Relaxed structures from a DFT study of an adlayer of atomic O on Si-terminated C49-TiSi2(021) (axes a < c < b)

They can include metastable forms and reference structures, such as a clean host or a free molecule. Learned potentials proposed many of the starting structures, and made any amorphous part.

A slab (O23Si60Ti30), relaxed in rev-vdW-DF2 with the first 50 atoms held:
113
Lattice="11.7086 0 0 -1.6479 11.592 0 0 0 25" pbc="T T F"
Si 1.822 2.099 6
Si 10.859 4.418 6
Si 8.188 6.736 6
Si 5.517 9.055 6
Si 2.845 11.373 6
Si 8.806 2.053 6.371
Si 6.135 4.371 6.371
Si 3.464 6.689 6.371
Si 0.793 9.008 6.371
Si 9.83 11.326 6.371
Ti 7.108 0.096 7.026
Ti 4.437 2.414 7.026
Ti 1.766 4.732 7.026
Ti -0.906 7.051 7.026
Ti 8.132 9.369 7.026
Ti 11.299 2.226 7.299
Ti 8.627 4.544 7.299
Ti 5.956 6.863 7.299
Ti 3.285 9.181 7.299
Ti 0.614 11.499 7.299
Si 9.6 0.269 7.954
Si 6.929 2.587 7.954
Si 4.258 4.906 7.954
Si 1.586 7.224 7.954
Si -1.085 9.543 7.954
Si 4.876 0.222 8.325
Si 2.205 2.541 8.325
Si -0.466 4.859 8.325
Si 8.571 7.177 8.325
Si 5.9 9.496 8.325
Si 0.732 0.844 9.162
Si 9.77 3.162 9.162
Si 7.098 5.481 9.162
Si 4.427 7.799 9.162
Si 1.756 10.117 9.162
Si 7.717 0.797 9.533
Si 5.045 3.115 9.533
Si 2.374 5.434 9.533
Si -0.297 7.752 9.533
Si 8.74 10.07 9.533
Ti 3.347 1.158 10.188
Ti 0.676 3.477 10.188
Ti 9.713 5.795 10.188
Ti 7.042 8.114 10.188
Ti 4.371 10.432 10.188
Ti 10.209 0.97 10.46
Ti 7.538 3.289 10.46
Ti 4.866 5.607 10.46
Ti 2.195 7.926 10.46
Ti -0.476 10.244 10.46
Si 0.542 5.964 11.133
Si 5.847 1.296 11.238
Si 3.154 3.665 11.166
Si 9.508 8.284 11.193
Si 6.827 10.615 11.262
Si 10.159 3.632 11.443
Si 7.484 5.862 11.413
Si 2.099 10.542 11.426
Si 1.142 1.301 11.468
Si 4.699 8.221 11.509
Si 8.714 1.916 12.324
Si 9.669 11.154 12.32
Si 5.968 4.185 12.35
Si 3.131 6.522 12.449
Si 0.672 8.722 12.424
Si 4.007 1.976 12.742
Si 1.31 4.257 12.68
Si 10.47 6.417 12.719
Si 7.62 8.722 12.696
Si 4.886 11.016 12.985
Ti 5.923 6.734 13.102
Ti 0.393 11.207 13.108
Ti 11.372 2.318 13.214
Ti 8.467 4.41 13.172
Ti 2.992 9.152 13.322
O -0.285 7.602 13.639
Ti 6.611 1.939 13.842
Ti 7.507 11.425 13.83
O 3.384 0.874 13.956
Ti 3.869 4.255 13.994
O 10.035 5.441 14.055
Ti 9.768 9.025 14.148
O 5.909 10.304 14.392
O 7.319 6.074 14.514
Si 3.968 7.029 14.657
Si 5.761 8.681 14.75
O 10.523 1.255 14.757
Si 2.928 11.513 14.807
Si 11.053 4.274 14.905
O -0.275 10.314 14.922
Si 0.148 0.116 15.017
Si 1.459 2.371 14.974
Si 9.232 2.465 15.017
O 7.697 3.575 14.99
O 8.19 1.195 15.102
O 5.585 1.126 15.212
Ti 1.196 6.873 15.234
O 4.106 8.66 15.232
O 9.011 10.536 15.196
O 2.756 3.263 15.271
Si 1.313 9.663 15.33
O 5.265 4.463 15.515
O 9.259 7.74 15.471
Si 6.797 4.834 15.62
O 2.893 6.265 15.645
O 0.263 5.381 15.691
Si 7.831 7.095 15.827
O 1.073 1.106 16.02
O 10.027 3.529 16.027
O 6.723 8.277 16.05
O 2.08 10.908 16.123
O 0.91 8.352 16.258
O 7.519 5.766 16.811
